Relaxed structures from a DFT study of C on O's site next to Si on Hf's site in HfZrO4 (Pc); polar orthorhombic phase, Hf and Zr in alternate (001) planes, at a 4-fold site of O

They can include metastable forms, forms that only their symmetry keeps from distorting, and reference structures, such as a clean host or a free molecule. Many lattices were held, and may come from another functional. Learned potentials proposed many of the starting structures, and made any amorphous part.

A supercell with the defect (1 C, 15 Hf, 63 O, 1 Si and 16 Zr atoms, charge +4), relaxed in r2SCAN:
96
Lattice="10.5309 0 -0.0159 -0.0154 5.0511 10.1562 5.2654 -10.1022 -0.008" pbc="T T T"
Hf 5.455 -8.906 0.009
Hf 5.45 -3.915 0.029
Hf 13.324 -6.137 0.131
Hf 10.71 -3.881 0.057
Hf 2.757 -1.18 0.054
O 6.653 -0.22 1.145
O 9.311 -4.892 1.25
O 9.273 0.212 1.206
O 6.691 -5.23 1.267
O 4.075 -4.852 1.339
O 1.405 -0.144 1.293
O 4.043 0.17 1.285
O 11.964 -5.223 1.481
O 11.171 -7.952 1.749
O 8.568 -7.243 1.73
O 8.605 -2.182 1.702
O 5.948 -7.902 1.787
O 13.9 -7.221 1.825
O 5.978 -2.867 1.761
O 11.263 -2.835 1.783
O 3.311 -2.175 1.836
Zr 7.723 1.165 2.373
Zr 10.263 -6.314 2.512
Zr 7.757 -3.843 2.537
Zr 5.117 -1.191 2.523
Zr 10.359 -1.141 2.459
Zr 5.149 -6.214 2.583
Zr 13.061 -3.787 2.645
Zr 2.469 1.195 2.592
O 1.207 -0.224 3.839
O 6.474 -0.047 3.773
O 3.819 0.12 3.841
O 9.082 0.318 3.781
O 6.516 -5.202 3.855
O 3.853 -4.96 3.947
O 9.128 -4.819 3.859
O 12.257 -7.634 4.164
O 9.668 -7.36 4.247
O 11.596 -5.523 4.234
O 9.733 -2.092 4.206
O 7.124 -2.736 4.254
O 4.453 -2.286 4.257
O 7.116 -7.897 4.353
O 12.301 -2.952 4.39
O 15.12 -7.197 4.471
C 12.425 -6.435 4.578
Hf 8.057 -1.08 4.998
Hf 8.107 -6.239 5.111
Hf 5.524 -3.803 5.082
Hf 2.775 -1.236 5.06
Hf 5.317 1.133 5.078
Hf 10.729 1.111 5.091
Hf 10.467 -3.608 5.236
Si 14.122 -6.175 5.308
O 14.729 -4.982 6.318
O 6.704 -0.154 6.318
O 9.312 0.121 6.33
O 6.826 -5.2 6.4
O 9.561 -5.066 6.376
O 11.947 -0.255 6.368
O 4.051 0.155 6.359
O 8.85 -2.421 6.56
O 6.023 2.255 6.72
O 8.676 2.91 6.727
O 6.062 -2.823 6.836
O 3.435 -2.211 6.767
O 0.706 2.105 6.9
O 3.332 2.778 6.892
O 11.387 -2.96 6.961
Zr 5.135 -1.178 7.617
Zr 10.376 -1.196 7.641
Zr 7.758 1.233 7.558
Zr 7.799 -3.846 7.659
Zr 2.46 1.134 7.662
Zr 10.519 3.784 7.73
Zr 5.073 3.686 7.783
Zr 13.207 -3.575 7.984
O 11.796 -5.156 8.671
O 14.449 -4.95 8.88
O 9.085 -4.929 8.925
O 6.484 -0.165 8.885
O 9.104 0.16 8.854
O 6.508 -5.214 8.953
O 11.738 -0.231 9.001
O 3.86 0.151 8.958
O 7.069 -2.78 9.35
O 4.309 -2.356 9.254
O 9.684 -2.282 9.303
O 7.045 2.273 9.269
O 1.834 2.22 9.404
O 9.74 2.762 9.383
O 4.453 2.805 9.514
O 12.364 -2.806 9.623
Hf 10.62 -3.924 10.109
Hf 8.035 -1.144 10.122
Hf 8.046 3.841 10.087

A supercell with the defect (1 C, 15 Hf, 63 O, 1 Si and 16 Zr atoms, charge +4), relaxed in HSE06:
96
Lattice="10.5309 0 -0.0159 -0.0154 5.0511 10.1562 5.2654 -10.1022 -0.008" pbc="T T T"
Hf 5.448 -8.903 0.021
Hf 5.444 -3.905 0.036
Hf 13.312 -6.132 0.145
Hf 10.704 -3.863 0.07
Hf 2.752 -1.18 0.06
O 6.662 -0.203 1.152
O 9.277 0.204 1.216
O 6.698 -5.215 1.273
O 4.083 -4.86 1.342
O 9.317 -4.902 1.25
O 1.408 -0.133 1.3
O 4.049 0.16 1.292
O 11.971 -5.203 1.486
O 11.184 -7.936 1.743
O 8.577 -7.257 1.722
O 5.99 -2.849 1.749
O 8.62 -2.198 1.687
O 5.958 -7.889 1.779
O 13.906 -7.233 1.813
O 11.276 -2.813 1.771
O 3.322 -2.187 1.826
Zr 7.721 1.163 2.384
Zr 10.255 -6.318 2.513
Zr 7.756 -3.838 2.546
Zr 5.11 -1.194 2.534
Zr 10.356 -1.139 2.472
Zr 5.151 -6.212 2.583
Zr 2.465 1.197 2.604
Zr 13.066 -3.78 2.652
O 1.196 -0.215 3.845
O 6.46 -0.046 3.776
O 3.807 0.108 3.849
O 9.069 0.302 3.783
O 6.51 -5.193 3.852
O 3.855 -4.967 3.942
O 9.123 -4.831 3.856
O 12.264 -7.653 4.171
O 9.668 -7.371 4.236
O 11.614 -5.546 4.215
O 7.118 -2.729 4.241
O 4.444 -2.298 4.247
O 9.72 -2.102 4.194
O 7.117 -7.893 4.344
O 15.123 -7.209 4.446
O 12.29 -2.949 4.381
C 12.434 -6.452 4.563
Hf 8.056 -1.085 5.008
Hf 8.116 -6.244 5.12
Hf 5.53 -3.801 5.086
Hf 2.775 -1.246 5.077
Hf 5.313 1.132 5.091
Hf 10.733 1.115 5.102
Si 14.136 -6.189 5.295
Hf 10.456 -3.593 5.256
O 14.766 -5.016 6.306
O 6.713 -0.144 6.325
O 9.324 0.109 6.334
O 6.856 -5.18 6.404
O 9.592 -5.082 6.369
O 11.959 -0.24 6.38
O 4.061 0.138 6.37
O 8.863 -2.439 6.551
O 6.024 2.259 6.724
O 8.69 2.892 6.71
O 6.075 -2.804 6.824
O 3.448 -2.233 6.764
O 0.723 2.125 6.886
O 3.348 2.764 6.883
O 11.396 -2.931 6.953
Zr 5.13 -1.186 7.63
Zr 7.75 1.238 7.561
Zr 7.791 -3.835 7.675
Zr 10.374 -1.188 7.656
Zr 2.46 1.142 7.672
Zr 10.515 3.778 7.739
Zr 5.074 3.683 7.789
Zr 13.197 -3.562 8.005
O 11.776 -5.134 8.678
O 14.427 -4.957 8.876
O 9.073 -4.936 8.926
O 6.464 -0.152 8.889
O 9.079 0.148 8.851
O 6.492 -5.2 8.955
O 11.717 -0.207 9.007
O 3.839 0.139 8.963
O 4.292 -2.372 9.243
O 7.047 -2.766 9.339
O 9.664 -2.293 9.286
O 7.03 2.292 9.252
O 1.814 2.243 9.384
O 9.722 2.753 9.363
O 4.434 2.794 9.499
O 12.339 -2.777 9.606
Hf 10.612 -3.917 10.119
Hf 8.027 -1.144 10.129
Hf 8.041 3.837 10.097

A supercell with the defect (1 C, 15 Hf, 63 O, 1 Si and 16 Zr atoms, charge +4), relaxed in PBEsol:
96
Lattice="10.5309 0 -0.0159 -0.0154 5.0511 10.1562 5.2654 -10.1022 -0.008" pbc="T T T"
Hf 5.454 -8.904 0.008
Hf 5.451 -3.916 0.027
Hf 13.322 -6.128 0.137
Hf 10.709 -3.879 0.058
Hf 2.752 -1.178 0.054
O 6.649 -0.22 1.152
O 9.267 0.214 1.21
O 6.69 -5.228 1.274
O 9.307 -4.891 1.256
O 4.074 -4.849 1.346
O 1.402 -0.139 1.3
O 4.04 0.169 1.293
O 11.96 -5.216 1.487
O 8.569 -7.248 1.726
O 8.608 -2.186 1.697
O 5.951 -7.896 1.783
O 11.171 -7.95 1.751
O 13.903 -7.222 1.824
O 5.983 -2.864 1.758
O 11.269 -2.825 1.778
O 3.313 -2.177 1.835
Zr 7.717 1.165 2.37
Zr 10.256 -6.314 2.511
Zr 7.755 -3.845 2.536
Zr 5.114 -1.191 2.522
Zr 10.351 -1.136 2.454
Zr 5.146 -6.209 2.582
Zr 13.054 -3.781 2.648
Zr 2.465 1.197 2.594
O 1.204 -0.228 3.84
O 6.472 -0.051 3.773
O 3.817 0.119 3.842
O 9.078 0.316 3.779
O 6.517 -5.206 3.859
O 3.856 -4.954 3.948
O 9.125 -4.82 3.864
O 12.258 -7.649 4.158
O 9.668 -7.361 4.243
O 11.59 -5.531 4.225
O 7.125 -2.74 4.247
O 9.729 -2.089 4.194
O 4.451 -2.285 4.252
O 7.119 -7.903 4.351
O 12.294 -2.955 4.392
O 15.126 -7.204 4.453
C 12.421 -6.444 4.572
Hf 8.056 -1.08 4.993
Hf 8.109 -6.238 5.113
Hf 5.526 -3.804 5.08
Hf 2.775 -1.239 5.059
Hf 5.316 1.131 5.077
Hf 10.73 1.107 5.088
Si 14.125 -6.178 5.307
Hf 10.455 -3.594 5.252
O 14.75 -4.99 6.329
O 6.701 -0.153 6.322
O 9.31 0.113 6.334
O 6.832 -5.199 6.41
O 9.56 -5.068 6.386
O 11.948 -0.253 6.375
O 4.048 0.15 6.364
O 8.867 -2.434 6.544
O 6.025 2.257 6.717
O 8.687 2.894 6.73
O 6.075 -2.814 6.831
O 3.443 -2.221 6.762
O 0.714 2.108 6.893
O 3.341 2.772 6.892
O 11.395 -2.947 6.97
Zr 5.13 -1.179 7.612
Zr 10.376 -1.192 7.64
Zr 7.752 1.23 7.554
Zr 7.799 -3.846 7.658
Zr 2.457 1.133 7.661
Zr 10.523 3.779 7.733
Zr 5.073 3.682 7.788
Zr 13.21 -3.561 8.005
O 11.791 -5.145 8.679
O 14.447 -4.951 8.881
O 9.081 -4.93 8.929
O 6.482 -0.167 8.887
O 9.103 0.164 8.856
O 6.507 -5.211 8.957
O 11.736 -0.229 9.003
O 3.86 0.151 8.96
O 4.295 -2.361 9.24
O 7.064 -2.78 9.342
O 9.678 -2.282 9.294
O 7.037 2.277 9.256
O 1.829 2.224 9.392
O 9.737 2.765 9.381
O 4.447 2.806 9.514
O 12.356 -2.798 9.635
Hf 10.616 -3.925 10.109
Hf 8.035 -1.143 10.12
Hf 8.043 3.842 10.084

A supercell with the defect (1 C, 15 Hf, 63 O, 1 Si and 16 Zr atoms, charge +4), relaxed in RPBE:
96
Lattice="10.5309 0 -0.0159 -0.0154 5.0511 10.1562 5.2654 -10.1022 -0.008" pbc="T T T"
Hf 5.46 -8.906 -0.003
Hf 5.457 -3.92 0.021
Hf 10.718 -3.893 0.045
Hf 2.761 -1.182 0.043
Hf 13.334 -6.143 0.118
O 6.639 -0.239 1.135
O 9.298 -4.88 1.249
O 9.265 0.219 1.201
O 6.678 -5.247 1.264
O 4.063 -4.843 1.339
O 1.396 -0.157 1.288
O 4.03 0.183 1.278
O 11.952 -5.241 1.479
O 8.555 -7.234 1.744
O 8.591 -2.169 1.726
O 11.164 -7.963 1.762
O 5.937 -7.912 1.801
O 13.895 -7.214 1.844
O 5.967 -2.883 1.784
O 11.248 -2.853 1.809
O 3.3 -2.166 1.855
Zr 10.354 -1.141 2.448
Zr 7.721 1.162 2.356
Zr 10.257 -6.311 2.502
Zr 7.755 -3.849 2.526
Zr 5.115 -1.186 2.506
Zr 5.144 -6.213 2.58
Zr 13.05 -3.795 2.628
Zr 2.462 1.191 2.579
O 6.525 -5.218 3.847
O 9.136 -4.806 3.85
O 1.213 -0.236 3.826
O 6.485 -0.061 3.758
O 3.826 0.136 3.823
O 9.088 0.337 3.772
O 3.854 -4.942 3.944
O 12.276 -7.648 4.179
O 11.584 -5.527 4.234
O 9.761 -2.067 4.228
O 9.674 -7.348 4.253
O 7.149 -2.762 4.271
O 4.482 -2.252 4.274
O 7.124 -7.916 4.363
O 12.327 -2.978 4.403
O 15.131 -7.176 4.493
C 12.422 -6.437 4.585
Hf 2.774 -1.232 5.042
Hf 8.054 -1.078 4.989
Hf 8.099 -6.237 5.099
Hf 5.52 -3.803 5.073
Hf 5.319 1.131 5.062
Hf 10.724 1.107 5.083
Hf 10.479 -3.613 5.225
Si 14.106 -6.152 5.318
O 14.675 -4.934 6.337
O 6.687 -0.162 6.312
O 9.292 0.137 6.331
O 4.032 0.173 6.35
O 6.787 -5.219 6.395
O 9.534 -5.055 6.374
O 11.929 -0.27 6.361
O 8.835 -2.404 6.585
O 6.019 2.251 6.729
O 3.419 -2.192 6.776
O 8.658 2.931 6.752
O 6.05 -2.833 6.851
O 11.218 2.086 6.913
O 3.312 2.79 6.913
O 11.378 -2.981 6.976
Zr 7.792 -3.858 7.638
Zr 5.129 -1.168 7.599
Zr 10.37 -1.198 7.629
Zr 7.756 1.227 7.55
Zr 2.456 1.123 7.653
Zr 10.511 3.793 7.711
Zr 5.066 3.69 7.767
Zr 13.21 -3.588 7.961
O 11.816 -5.183 8.638
O 9.123 0.178 8.848
O 6.52 -5.237 8.942
O 9.094 -4.914 8.911
O 14.466 -4.938 8.876
O 6.498 -0.185 8.87
O 3.877 0.168 8.945
O 11.755 -0.262 8.988
O 4.335 -2.331 9.261
O 9.717 -2.256 9.327
O 7.081 2.235 9.292
O 7.1 -2.807 9.357
O 1.877 2.175 9.438
O 9.775 2.786 9.404
O 4.491 2.836 9.53
O 12.399 -2.848 9.641
Hf 10.626 -3.93 10.094
Hf 8.041 -1.144 10.112
Hf 8.052 3.841 10.075
